Relaxed structures from a DFT study of these cases:
- the Ti-N pair (Ti on Mo's site and interstitial N) in Mo (Im-3m); 108-site supercell
- Ti on Mo's site in Mo (Im-3m); 108-site supercell
- interstitial N in Mo (Im-3m); 108-site supercell

They can include metastable forms, forms that only their symmetry keeps from distorting, and reference structures, such as a clean host or a free molecule. Many lattices were held, and may come from another functional. Learned potentials proposed many of the starting structures, and made any amorphous part.

A supercell with Ti in place of Mo and interstitial N (107 Mo, 1 N and 1 Ti atoms), relaxed in r2SCAN:
109
Lattice="0 -9.4647 -9.4647 9.4647 -9.4647 0 -9.4647 -9.4647 0" pbc="T T T"
Mo 3.139 -25.236 -9.464
Mo 3.171 -15.771 -9.464
Mo -3.127 -25.218 -9.437
Mo -0.028 -25.218 -9.437
N -1.577 -25.2 -7.887
Mo 1.578 -23.63 -7.887
Ti -1.577 -23.312 -7.887
Mo -4.741 -20.483 -7.887
Mo 1.586 -20.483 -7.887
Mo 4.726 -20.528 -7.887
Mo -1.577 -20.425 -7.887
Mo 7.887 -17.671 -7.887
Mo -7.888 -17.374 -7.887
Mo 4.733 -17.374 -7.887
Mo -4.742 -17.344 -7.887
Mo -1.577 -17.33 -7.887
Mo 1.587 -17.344 -7.887
Mo -4.74 -14.205 -7.887
Mo -1.577 -14.225 -7.887
Mo 1.585 -14.205 -7.887
Mo 4.732 -14.166 -7.887
Mo -1.577 -11.147 -7.887
Mo 1.583 -11.063 -7.887
Mo -0.028 -25.218 -6.337
Mo 0.032 -22.022 -6.278
Mo -6.307 -18.925 -6.308
Mo -3.158 -18.899 -6.307
Mo 0.003 -18.899 -6.307
Mo 3.152 -18.925 -6.308
Mo -6.326 -15.771 -6.311
Mo -3.161 -15.771 -6.304
Mo 0.006 -15.771 -6.304
Mo 3.171 -15.771 -6.311
Mo 6.337 -15.754 -6.337
Mo -6.304 -12.617 -6.307
Mo -3.158 -12.64 -6.306
Mo 0.004 -12.64 -6.306
Mo 3.149 -12.617 -6.307
Mo 6.278 -12.557 -6.278
Mo -3.175 -9.506 -6.29
Mo 0.02 -9.506 -6.29
Mo -1.577 -20.483 -4.724
Mo 1.579 -20.506 -4.731
Mo -4.739 -17.35 -4.725
Mo -1.577 -17.344 -4.722
Mo 1.584 -17.35 -4.725
Mo 4.739 -17.346 -4.739
Mo -7.89 -14.205 -4.735
Mo -4.738 -14.204 -4.726
Mo -1.577 -14.205 -4.724
Mo 1.583 -14.204 -4.726
Mo 4.735 -14.205 -4.735
Mo 7.887 -14.166 -4.732
Mo -1.577 -11.063 -4.726
Mo -4.742 -11.049 -4.723
Mo 1.587 -11.049 -4.723
Mo 4.731 -11.041 -4.731
Mo -1.577 -7.909 -4.733
Mo 1.571 -7.882 -4.739
Mo -3.156 -18.925 -3.158
Mo 0.001 -18.925 -3.158
Mo 3.155 -18.922 -3.155
Mo -6.31 -15.769 -3.155
Mo 3.155 -15.769 -3.155
Mo 6.311 -15.771 -3.171
Mo -6.31 -12.614 -3.155
Mo -3.158 -12.617 -3.161
Mo 0.003 -12.617 -3.161
Mo 3.155 -12.614 -3.155
Mo -3.156 -9.46 -3.152
Mo 0.001 -9.46 -3.152
Mo 3.155 -9.458 -3.155
Mo -0.001 -6.306 -3.171
Mo -3.154 -15.771 -3.139
Mo -0.001 -15.771 -3.139
Mo 6.307 -12.617 -3.149
Mo 0.003 -3.152 -3.149
Mo -1.577 -17.374 -1.577
Mo 1.571 -17.346 -1.571
Mo -4.73 -14.205 -1.575
Mo -1.577 -14.166 -1.578
Mo 1.575 -14.205 -1.575
Mo 4.726 -14.204 -1.583
Mo 7.887 -11.063 -1.583
Mo -7.878 -11.049 -1.587
Mo -4.734 -11.041 -1.579
Mo -1.577 -11.018 -1.586
Mo 1.579 -11.041 -1.579
Mo 4.723 -11.049 -1.587
Mo -4.739 -7.885 -1.584
Mo -1.577 -7.879 -1.587
Mo 1.584 -7.885 -1.584
Mo 4.739 -7.882 -1.571
Mo -1.577 -4.741 -1.585
Mo 1.583 -4.739 -1.583
Mo -3.187 -12.557 -0.032
Mo 0.032 -12.557 -0.032
Mo 3.161 -12.617 -0.003
Mo -6.307 -9.46 -0.001
Mo 3.152 -9.46 -0.001
Mo 6.29 -9.506 -0.02
Mo -3.158 -9.434 -0.003
Mo 0.003 -9.434 -0.003
Mo -3.161 -6.306 -0.006
Mo 0.006 -6.306 -0.006
Mo -3.158 -3.175 -0.004
Mo 0.004 -3.175 -0.004
Mo 3.149 -3.152 -0.003
Mo 0.02 -0.041 -0.02

A supercell with Ti in place of Mo and interstitial N (107 Mo, 1 N and 1 Ti atoms), relaxed in r2SCAN:
109
Lattice="0 -9.4647 -9.4647 9.4647 -9.4647 0 -9.4647 -9.4647 0" pbc="T T T"
Mo 3.151 -22.079 -9.457
Mo -6.315 -18.935 -9.458
Mo -3.155 -18.936 -9.455
Mo 0.005 -18.933 -9.457
Mo 3.158 -18.927 -9.458
Mo -6.317 -15.774 -9.455
Mo 0.011 -15.774 -9.455
Mo -3.155 -12.609 -9.455
Mo 0.006 -12.614 -9.458
Mo 3.155 -12.623 -9.461
Mo -0.003 -9.465 -9.461
Mo -3.154 -15.774 -9.433
Ti -1.638 -23.723 -7.887
Mo 1.548 -23.663 -7.887
Mo -4.731 -20.523 -7.887
Mo -1.579 -20.536 -7.887
Mo 1.577 -20.507 -7.887
Mo 4.733 -20.486 -7.887
Mo -7.903 -17.351 -7.887
Mo -4.741 -17.36 -7.887
Mo -1.571 -17.361 -7.887
Mo 1.598 -17.352 -7.887
Mo 4.773 -17.312 -7.887
Mo 7.864 -17.332 -7.887
N 6.309 -15.775 -7.887
Mo -4.741 -14.19 -7.887
Mo -1.572 -14.191 -7.887
Mo 1.591 -14.199 -7.887
Mo 4.752 -14.22 -7.887
Mo -1.58 -11.029 -7.887
Mo 1.578 -11.042 -7.887
Mo 0.001 -22.084 -6.303
Mo 3.151 -22.079 -6.317
Mo -3.155 -18.936 -6.319
Mo 0.005 -18.933 -6.317
Mo 3.158 -18.927 -6.316
Mo -6.317 -15.774 -6.319
Mo -3.154 -15.774 -6.342
Mo 0.011 -15.774 -6.32
Mo 3.154 -15.774 -6.284
Mo -3.155 -12.609 -6.32
Mo 0.006 -12.614 -6.316
Mo 3.155 -12.623 -6.314
Mo 6.3 -12.612 -6.278
Mo -3.154 -9.466 -6.284
Mo -0.003 -9.465 -6.314
Mo 3.149 -9.47 -6.317
Mo 0.008 -6.319 -6.278
Mo 6.31 -15.774 -5.956
Mo -4.739 -17.358 -4.757
Mo -1.574 -17.358 -4.758
Mo -4.739 -14.193 -4.758
Mo -1.574 -14.194 -4.761
Mo -1.574 -20.505 -4.733
Mo 1.571 -20.513 -4.739
Mo 1.576 -17.359 -4.732
Mo 4.714 -17.37 -4.683
Mo -7.885 -14.193 -4.733
Mo 1.575 -14.194 -4.733
Mo 4.71 -14.178 -4.679
Mo 7.909 -14.176 -4.681
Mo -4.74 -11.043 -4.732
Mo -1.575 -11.045 -4.733
Mo 1.579 -11.04 -4.727
Mo 4.734 -11.044 -4.738
Mo -1.558 -7.91 -4.679
Mo 1.575 -7.885 -4.738
Mo -3.155 -15.774 -3.273
Mo -3.153 -18.937 -3.179
Mo 0.008 -18.938 -3.165
Mo -6.317 -15.772 -3.179
Mo 0.006 -15.775 -3.181
Mo -6.319 -12.612 -3.165
Mo -3.156 -12.613 -3.181
Mo 0.006 -12.614 -3.166
Mo 3.148 -9.471 -3.162
Mo 3.147 -15.772 -3.131
Mo 3.146 -12.612 -3.145
Mo 6.309 -12.613 -3.129
Mo -6.317 -9.471 -3.148
Mo -3.153 -9.472 -3.131
Mo 0.008 -9.474 -3.145
Mo 0.006 -6.311 -3.129
Mo 0.006 -3.149 -3.144
Mo -3.155 -6.31 -3.037
Mo -1.558 -17.374 -1.63
Mo 1.575 -17.35 -1.571
Mo -4.755 -14.178 -1.63
Mo -1.556 -14.176 -1.629
Mo 1.58 -14.193 -1.577
Mo 4.726 -14.193 -1.552
Mo -7.885 -11.04 -1.583
Mo -4.731 -11.044 -1.571
Mo -1.574 -11.04 -1.577
Mo 1.571 -11.049 -1.571
Mo 4.725 -11.043 -1.578
Mo 7.89 -11.045 -1.576
Mo -4.739 -7.894 -1.552
Mo -1.574 -7.893 -1.552
Mo 1.576 -7.895 -1.578
Mo 4.714 -7.905 -1.627
Mo 1.575 -4.73 -1.576
Mo -1.574 -4.729 -1.549
Mo -3.154 -15.774 -0.354
Mo 0.008 -15.784 -0.031
Mo -3.165 -12.612 -0.031
Mo 0.001 -12.619 -0.007
Mo 6.311 -9.466 -0.026
Mo 3.154 -6.309 -0.026

A supercell with Ti in place of Mo and interstitial N (107 Mo, 1 N and 1 Ti atoms), relaxed in r2SCAN:
109
Lattice="0 -9.4647 -9.4647 9.4647 -9.4647 0 -9.4647 -9.4647 0" pbc="T T T"
Mo -6.307 -18.934 -9.462
Mo 3.152 -18.934 -9.462
Mo -6.307 -15.77 -9.462
Mo 3.152 -15.77 -9.462
Mo -3.158 -12.623 -9.463
Mo 0.003 -12.623 -9.463
Mo -3.158 -18.933 -9.437
Mo 0.004 -18.933 -9.437
Mo -3.159 -15.771 -9.438
Mo 0.004 -15.771 -9.438
Mo 7.887 -17.344 -8.25
Ti -1.577 -23.667 -7.906
Mo 1.565 -23.665 -7.883
Mo -4.739 -20.512 -7.881
Mo -1.577 -20.527 -7.878
Mo 1.585 -20.512 -7.881
Mo 4.736 -20.502 -7.883
Mo -7.884 -17.352 -7.914
Mo -4.742 -17.353 -7.878
Mo -1.577 -17.353 -7.855
Mo 1.588 -17.353 -7.878
Mo 4.729 -17.352 -7.914
Mo -4.739 -14.191 -7.881
Mo -1.577 -14.187 -7.878
Mo 1.584 -14.191 -7.881
Mo 4.745 -14.2 -7.883
Mo -1.577 -11.044 -7.914
Mo 1.574 -11.038 -7.883
Mo 0.006 -22.094 -6.301
Mo -3.161 -18.935 -6.311
Mo 0.007 -18.935 -6.311
Mo 3.173 -18.927 -6.312
N 7.887 -17.347 -6.313
Mo -6.328 -15.774 -6.311
Mo -3.162 -15.767 -6.311
Mo 0.007 -15.767 -6.311
Mo 3.173 -15.774 -6.311
Mo 6.337 -15.812 -6.303
Mo -6.307 -12.62 -6.31
Mo -3.152 -12.602 -6.311
Mo -0.003 -12.602 -6.311
Mo 3.152 -12.62 -6.31
Mo 6.304 -12.629 -6.301
Mo 3.137 -9.462 -6.312
Mo -3.123 -9.434 -6.312
Mo -0.032 -9.434 -6.312
Mo -0.027 -6.347 -6.303
Mo -1.577 -17.353 -4.765
Mo -1.577 -20.515 -4.74
Mo 1.579 -20.517 -4.743
Mo -4.744 -17.353 -4.741
Mo 1.589 -17.353 -4.741
Mo 4.736 -17.346 -4.711
Mo -7.891 -14.2 -4.734
Mo -4.739 -14.191 -4.738
Mo -1.577 -14.187 -4.741
Mo 1.585 -14.191 -4.738
Mo 4.736 -14.2 -4.734
Mo 7.887 -14.192 -4.71
Mo 4.731 -11.052 -4.743
Mo -4.73 -11.036 -4.735
Mo -1.577 -11.043 -4.708
Mo 1.575 -11.036 -4.735
Mo 1.574 -7.881 -4.711
Mo -1.577 -7.887 -4.377
Mo -3.158 -18.934 -3.182
Mo 0.003 -18.934 -3.182
Mo -6.308 -15.768 -3.157
Mo -3.158 -15.77 -3.185
Mo 0.004 -15.77 -3.185
Mo 3.153 -15.768 -3.157
Mo -9.461 -12.618 -3.153
Mo -6.309 -12.621 -3.153
Mo -3.158 -12.623 -3.16
Mo 0.004 -12.623 -3.16
Mo 3.154 -12.621 -3.153
Mo 6.306 -12.618 -3.153
Mo -6.311 -9.467 -3.157
Mo 3.156 -9.467 -3.157
Mo -3.174 -9.486 -3.101
Mo 0.019 -9.486 -3.101
Mo -3.175 -6.288 -3.1
Mo 0.02 -6.288 -3.1
Mo -1.577 -17.354 -1.7
Mo 1.581 -17.348 -1.599
Mo -4.741 -14.19 -1.587
Mo -1.577 -14.19 -1.593
Mo 1.586 -14.19 -1.587
Mo 4.724 -14.189 -1.569
Mo -4.735 -11.055 -1.564
Mo 1.58 -11.055 -1.564
Mo -7.877 -11.048 -1.588
Mo -1.577 -11.049 -1.555
Mo 4.722 -11.048 -1.588
Mo 7.887 -11.049 -1.601
Mo -4.741 -7.889 -1.555
Mo 1.586 -7.889 -1.555
Mo 4.729 -7.883 -1.599
Mo -1.577 -4.725 -1.552
Mo 1.586 -4.724 -1.569
Mo -1.577 -7.888 -1.458
Mo 0.02 -18.954 -0.053
Mo -3.181 -15.761 -0.062
Mo 0.027 -15.761 -0.062
Mo 6.289 -9.489 -0.053
Mo -3.166 -12.613 -0.006
Mo 0.011 -12.613 -0.006
Mo 3.157 -12.621 -0.001
Mo 3.153 -3.156 -0.001
